Relaxed surfaces of MnFe4Si3 (Amm2)

Miller indices refer to the conventional cell with roughly a = 4.7 Å, b = 11.6 Å, c = 6.8 Å. A slab's termination, or an adsorbate's site, needn't be the most stable one. Unless it was free, the lattice is the bulk crystal's, which may come from another functional.

A (001) slab (24 Fe, 6 Mn and 18 Si atoms, net moment 69.7 μB), relaxed in r2SCAN with the first 18 atoms held:
48
Lattice="4.6569 0 0 0 11.6161 0 0 0 24.5795" pbc="T T F"
Fe 0 0 10.575
Fe 2.328 5.808 10.572
Si 2.328 3.511 10.941
Si 2.328 8.105 10.941
Mn 0 4.468 11.52
Mn 0 7.148 11.52
Si 2.328 0 11.611
Fe 1.16 1.974 12.319
Fe 3.497 1.974 12.319
Fe 1.16 9.642 12.319
Fe 3.497 9.642 12.319
Si 0 0 12.943
Fe 2.328 4.465 13.129
Fe 2.328 7.151 13.129
Si 0 3.508 13.719
Si 0 8.108 13.719
Fe 2.328 0 14.005
Fe 0 5.808 14.007
Si 2.328 2.341 7.522
Si 2.328 9.275 7.522
Fe 2.328 0 7.775
Mn 0 1.473 8.01
Mn 0 10.143 8.01
Si 2.328 5.808 8.186
Fe 1.161 3.829 8.908
Fe 3.496 3.829 8.908
Fe 1.161 7.787 8.908
Fe 3.496 7.787 8.908
Si 0 5.808 9.313
Fe 2.328 1.413 9.751
Fe 2.328 10.203 9.751
Si 0 2.301 10.275
Si 0 9.315 10.275
Si 2.328 2.311 14.346
Si 2.328 9.305 14.346
Mn 0 1.36 14.917
Mn 0 10.256 14.917
Si 2.328 5.808 15.333
Fe 1.157 3.793 15.778
Fe 3.5 3.793 15.778
Fe 1.157 7.823 15.778
Fe 3.5 7.823 15.778
Si 0 5.808 16.411
Fe 2.328 1.293 16.478
Fe 2.328 10.323 16.478
Fe 0 0 17.038
Si 0 2.303 17.192
Si 0 9.313 17.192

A (001) slab (24 Fe, 6 Mn and 18 Si atoms, net moment 69.9 μB), relaxed in r2SCAN with the first 26 atoms held:
48
Lattice="4.6569 0 0 0 11.6161 0 0 0 24.5795" pbc="T T F"
Si 2.328 2.341 6.272
Si 2.328 9.275 6.272
Fe 2.328 0 6.525
Mn 0 1.473 6.76
Mn 0 10.143 6.76
Si 2.328 5.808 6.936
Fe 1.161 3.829 7.658
Fe 3.496 3.829 7.658
Fe 1.161 7.787 7.658
Fe 3.496 7.787 7.658
Si 0 5.808 8.063
Fe 2.328 1.413 8.501
Fe 2.328 10.203 8.501
Si 0 2.301 9.025
Si 0 9.315 9.025
Fe 0 0 9.325
Fe 2.328 5.808 9.322
Si 2.328 3.511 9.691
Si 2.328 8.105 9.691
Mn 0 4.468 10.27
Mn 0 7.148 10.27
Si 2.328 0 10.361
Fe 1.16 1.974 11.069
Fe 3.497 1.974 11.069
Fe 1.16 9.642 11.069
Fe 3.497 9.642 11.069
Si 0 0 11.677
Fe 2.328 4.596 11.912
Fe 2.328 7.02 11.912
Si 0 3.521 12.464
Si 0 8.095 12.464
Fe 0 5.808 12.776
Fe 2.328 0 13
Si 2.328 2.381 13.077
Si 2.328 9.235 13.077
Mn 0 1.395 13.622
Mn 0 10.221 13.622
Si 2.328 5.808 14.154
Fe 1.153 3.799 14.541
Fe 3.503 3.799 14.541
Fe 1.153 7.818 14.541
Fe 3.503 7.818 14.541
Fe 2.328 1.363 15.231
Si 0 5.808 15.192
Fe 2.328 10.253 15.231
Fe 0 0 15.649
Si 0 2.289 15.93
Si 0 9.327 15.93

A (001) slab (24 Fe, 6 Mn and 18 Si atoms, net moment 69.7 μB), relaxed in r2SCAN with the first 26 atoms held:
48
Lattice="4.6569 0 0 0 11.6161 0 0 0 24.5795" pbc="T T F"
Si 0 2.303 6.138
Si 0 9.313 6.138
Fe 0 0 6.292
Fe 2.328 1.293 6.851
Si 0 5.808 6.919
Fe 2.328 10.323 6.851
Fe 1.157 3.793 7.551
Fe 3.5 3.793 7.551
Fe 1.157 7.823 7.551
Fe 3.5 7.823 7.551
Si 2.328 5.808 7.996
Mn 0 1.36 8.413
Mn 0 10.256 8.413
Si 2.328 2.311 8.983
Si 2.328 9.305 8.983
Fe 2.328 0 9.325
Fe 0 5.808 9.322
Si 0 3.508 9.61
Si 0 8.108 9.61
Fe 2.328 4.465 10.2
Fe 2.328 7.151 10.2
Si 0 0 10.386
Fe 1.16 1.974 11.011
Fe 3.497 1.974 11.011
Fe 1.16 9.642 11.011
Fe 3.497 9.642 11.011
Si 2.328 0 11.716
Mn 0 4.473 11.854
Mn 0 7.143 11.854
Si 2.328 3.49 12.4
Si 2.328 8.126 12.4
Fe 2.328 5.808 12.651
Fe 0 0 12.829
Si 0 2.301 13.058
Si 0 9.315 13.058
Fe 2.328 1.407 13.583
Fe 2.328 10.209 13.583
Si 0 5.808 14.044
Fe 1.16 3.827 14.419
Fe 3.497 3.827 14.419
Fe 1.16 7.789 14.419
Fe 3.497 7.789 14.419
Si 2.328 5.808 15.079
Mn 0 1.475 15.329
Mn 0 10.141 15.329
Fe 2.328 0 15.556
Si 2.328 2.347 15.806
Si 2.328 9.269 15.806

A (001) slab with CO2H added as an adsorbate (1 C, 48 Fe, 1 H, 12 Mn, 2 O and 36 Si atoms, net moment 137.9 μB), relaxed in r2SCAN with the first 52 atoms held:
100
Lattice="9.3138 0 0 0 11.6161 0 0 0 24.5795" pbc="T T F"
Si 0 2.303 6.138
Si 4.657 2.303 6.138
Si 0 9.313 6.138
Si 4.657 9.313 6.138
Fe 0 0 6.292
Fe 4.657 0 6.292
Fe 2.328 1.293 6.851
Fe 6.985 1.293 6.851
Si 0 5.808 6.919
Si 4.657 5.808 6.919
Fe 2.328 10.323 6.851
Fe 6.985 10.323 6.851
Fe 1.157 3.793 7.551
Fe 3.5 3.793 7.551
Fe 5.814 3.793 7.551
Fe 8.157 3.793 7.551
Fe 1.157 7.823 7.551
Fe 3.5 7.823 7.551
Fe 5.814 7.823 7.551
Fe 8.157 7.823 7.551
Si 2.328 5.808 7.996
Si 6.985 5.808 7.996
Mn 0 1.36 8.413
Mn 4.657 1.36 8.413
Mn 0 10.256 8.413
Mn 4.657 10.256 8.413
Si 2.328 2.311 8.983
Si 6.985 2.311 8.983
Si 2.328 9.305 8.983
Si 6.985 9.305 8.983
Fe 2.328 0 9.325
Fe 6.985 0 9.325
Fe 0 5.808 9.322
Fe 4.657 5.808 9.322
Si 0 3.508 9.61
Si 4.657 3.508 9.61
Si 0 8.108 9.61
Si 4.657 8.108 9.61
Fe 2.328 4.465 10.2
Fe 6.985 4.465 10.2
Fe 2.328 7.151 10.2
Fe 6.985 7.151 10.2
Si 0 0 10.386
Si 4.657 0 10.386
Fe 1.16 1.974 11.011
Fe 3.497 1.974 11.011
Fe 5.817 1.974 11.011
Fe 8.154 1.974 11.011
Fe 1.16 9.642 11.011
Fe 3.497 9.642 11.011
Fe 5.817 9.642 11.011
Fe 8.154 9.642 11.011
Si 2.337 0 11.714
Si 6.996 0 11.713
Mn 4.647 4.471 11.848
Mn 4.647 7.145 11.848
Mn 9.311 4.469 11.862
Mn 9.311 7.147 11.862
Si 2.319 3.487 12.401
Si 6.983 3.491 12.392
Si 2.319 8.129 12.401
Si 6.983 8.125 12.392
Fe 2.308 5.808 12.64
Fe 6.982 5.808 12.634
Fe 0.005 0 12.849
Fe 4.698 0 12.826
Si 4.649 2.295 13.053
Si 9.305 2.295 13.07
Si 4.649 9.321 13.054
Si 9.306 9.321 13.07
Fe 2.316 1.387 13.576
Fe 6.981 1.412 13.574
Fe 2.316 10.229 13.576
Fe 6.981 10.205 13.573
Si 4.637 5.808 14.031
Si 9.301 5.808 14.05
Fe 1.147 3.817 14.422
Fe 3.489 3.823 14.411
Fe 5.799 3.839 14.372
Fe 8.138 3.825 14.431
Fe 1.147 7.798 14.422
Fe 3.489 7.793 14.411
Fe 5.799 7.777 14.372
Fe 8.138 7.79 14.43
Si 2.315 5.808 15.062
Si 6.956 5.808 15.066
Mn 4.603 1.416 15.309
Mn 4.603 10.2 15.31
Mn 9.241 1.535 15.372
Mn 9.241 10.08 15.372
Fe 6.828 0 15.516
Fe 2.254 0 15.635
Si 2.337 2.342 15.771
Si 6.873 2.38 15.786
Si 6.873 9.236 15.786
Si 2.337 9.273 15.771
O 9.039 0 16.888
C 1.006 11.615 17.085
O 1.323 11.613 18.379
H 2.288 11.611 18.453

A (001) slab (48 Fe, 12 Mn and 36 Si atoms, net moment 139.1 μB), relaxed in r2SCAN with the first 52 atoms held:
96
Lattice="9.3138 0 0 0 11.6161 0 0 0 24.5795" pbc="T T F"
Si 0 2.303 6.138
Si 4.657 2.303 6.138
Si 0 9.313 6.138
Si 4.657 9.313 6.138
Fe 0 0 6.292
Fe 4.657 0 6.292
Fe 2.328 1.293 6.851
Fe 6.985 1.293 6.851
Si 0 5.808 6.919
Si 4.657 5.808 6.919
Fe 2.328 10.323 6.851
Fe 6.985 10.323 6.851
Fe 1.157 3.793 7.551
Fe 3.5 3.793 7.551
Fe 5.814 3.793 7.551
Fe 8.157 3.793 7.551
Fe 1.157 7.823 7.551
Fe 3.5 7.823 7.551
Fe 5.814 7.823 7.551
Fe 8.157 7.823 7.551
Si 2.328 5.808 7.996
Si 6.985 5.808 7.996
Mn 0 1.36 8.413
Mn 4.657 1.36 8.413
Mn 0 10.256 8.413
Mn 4.657 10.256 8.413
Si 2.328 2.311 8.983
Si 6.985 2.311 8.983
Si 2.328 9.305 8.983
Si 6.985 9.305 8.983
Fe 2.328 0 9.325
Fe 6.985 0 9.325
Fe 0 5.808 9.322
Fe 4.657 5.808 9.322
Si 0 3.508 9.61
Si 4.657 3.508 9.61
Si 0 8.108 9.61
Si 4.657 8.108 9.61
Fe 2.328 4.465 10.2
Fe 6.985 4.465 10.2
Fe 2.328 7.151 10.2
Fe 6.985 7.151 10.2
Si 0 0 10.386
Si 4.657 0 10.386
Fe 1.16 1.974 11.011
Fe 3.497 1.974 11.011
Fe 5.817 1.974 11.011
Fe 8.154 1.974 11.011
Fe 1.16 9.642 11.011
Fe 3.497 9.642 11.011
Fe 5.817 9.642 11.011
Fe 8.154 9.642 11.011
Si 2.335 0 11.72
Si 6.99 0 11.711
Mn 4.652 4.473 11.855
Mn 9.311 4.473 11.854
Mn 4.652 7.143 11.855
Mn 9.311 7.143 11.854
Si 2.324 3.49 12.399
Si 6.98 3.491 12.398
Si 2.324 8.126 12.399
Si 6.98 8.125 12.398
Fe 2.321 5.808 12.651
Fe 6.982 5.808 12.65
Fe 4.678 0 12.826
Fe 9.307 0 12.827
Si 4.651 2.299 13.058
Si 9.311 2.301 13.057
Si 4.651 9.317 13.058
Si 9.311 9.315 13.057
Fe 2.324 1.404 13.584
Fe 6.983 1.406 13.579
Fe 2.324 10.212 13.584
Fe 6.984 10.21 13.579
Si 4.649 5.808 14.047
Si 9.304 5.808 14.047
Fe 1.15 3.829 14.41
Fe 3.488 3.824 14.425
Fe 5.807 3.828 14.406
Fe 8.145 3.824 14.424
Fe 1.15 7.787 14.41
Fe 3.488 7.792 14.425
Fe 5.808 7.788 14.406
Fe 8.145 7.791 14.424
Si 2.318 5.808 15.081
Si 6.97 5.808 15.08
Mn 4.626 1.469 15.327
Mn 9.285 1.48 15.331
Mn 4.626 10.147 15.327
Mn 9.285 10.135 15.331
Fe 2.251 0 15.565
Fe 6.913 0 15.551
Si 2.299 2.347 15.806
Si 6.951 2.348 15.802
Si 2.299 9.268 15.806
Si 6.952 9.268 15.802

A (001) slab with CO2H added as an adsorbate (1 C, 48 Fe, 1 H, 12 Mn, 2 O and 36 Si atoms, net moment 137.6 μB), relaxed in r2SCAN with the first 52 atoms held:
100
Lattice="9.3138 0 0 0 11.6161 0 0 0 24.5795" pbc="T T F"
Si 0 2.303 6.138
Si 4.657 2.303 6.138
Si 0 9.313 6.138
Si 4.657 9.313 6.138
Fe 0 0 6.292
Fe 4.657 0 6.292
Fe 2.328 1.293 6.851
Fe 6.985 1.293 6.851
Si 0 5.808 6.919
Si 4.657 5.808 6.919
Fe 2.328 10.323 6.851
Fe 6.985 10.323 6.851
Fe 1.157 3.793 7.551
Fe 3.5 3.793 7.551
Fe 5.814 3.793 7.551
Fe 8.157 3.793 7.551
Fe 1.157 7.823 7.551
Fe 3.5 7.823 7.551
Fe 5.814 7.823 7.551
Fe 8.157 7.823 7.551
Si 2.328 5.808 7.996
Si 6.985 5.808 7.996
Mn 0 1.36 8.413
Mn 4.657 1.36 8.413
Mn 0 10.256 8.413
Mn 4.657 10.256 8.413
Si 2.328 2.311 8.983
Si 6.985 2.311 8.983
Si 2.328 9.305 8.983
Si 6.985 9.305 8.983
Fe 2.328 0 9.325
Fe 6.985 0 9.325
Fe 0 5.808 9.322
Fe 4.657 5.808 9.322
Si 0 3.508 9.61
Si 4.657 3.508 9.61
Si 0 8.108 9.61
Si 4.657 8.108 9.61
Fe 2.328 4.465 10.2
Fe 6.985 4.465 10.2
Fe 2.328 7.151 10.2
Fe 6.985 7.151 10.2
Si 0 0 10.386
Si 4.657 0 10.386
Fe 1.16 1.974 11.011
Fe 3.497 1.974 11.011
Fe 5.817 1.974 11.011
Fe 8.154 1.974 11.011
Fe 1.16 9.642 11.011
Fe 3.497 9.642 11.011
Fe 5.817 9.642 11.011
Fe 8.154 9.642 11.011
Si 2.301 0.006 11.732
Si 6.969 11.614 11.706
Mn 4.683 4.477 11.843
Mn 0.021 4.471 11.856
Mn 0.017 7.15 11.861
Mn 4.676 7.147 11.852
Si 2.359 3.499 12.38
Si 7 3.494 12.396
Si 2.34 8.121 12.39
Si 7.006 8.119 12.397
Fe 2.347 5.806 12.623
Fe 7.013 5.804 12.653
Fe 9.261 11.609 12.842
Fe 4.627 0.005 12.858
Si 9.299 2.291 13.05
Si 4.661 2.311 13.056
Si 0.021 9.324 13.082
Si 4.68 9.319 13.058
Fe 2.298 1.446 13.608
Fe 6.97 1.408 13.554
Fe 2.351 10.194 13.565
Fe 7.011 10.201 13.567
Si 0.028 5.803 14.044
Si 4.697 5.806 14.037
Fe 1.185 3.801 14.407
Fe 5.838 3.824 14.433
Fe 8.18 3.819 14.4
Fe 3.517 3.856 14.404
Fe 1.195 7.787 14.428
Fe 3.536 7.768 14.354
Fe 5.85 7.79 14.425
Fe 8.189 7.784 14.412
Si 2.365 5.807 15.054
Si 7.025 5.8 15.079
Mn 4.752 1.42 15.291
Mn 9.296 1.466 15.299
Mn 4.753 10.155 15.337
Mn 0.093 10.137 15.397
Fe 2.535 11.588 15.46
Fe 6.989 11.61 15.496
Si 7.026 2.334 15.781
Si 2.55 2.404 15.825
Si 2.473 9.212 15.765
Si 7.051 9.266 15.798
O 0.813 0.206 16.681
C 0.636 1.449 17.223
O 1.77 2.212 17.337
H 9.309 1.487 18.098
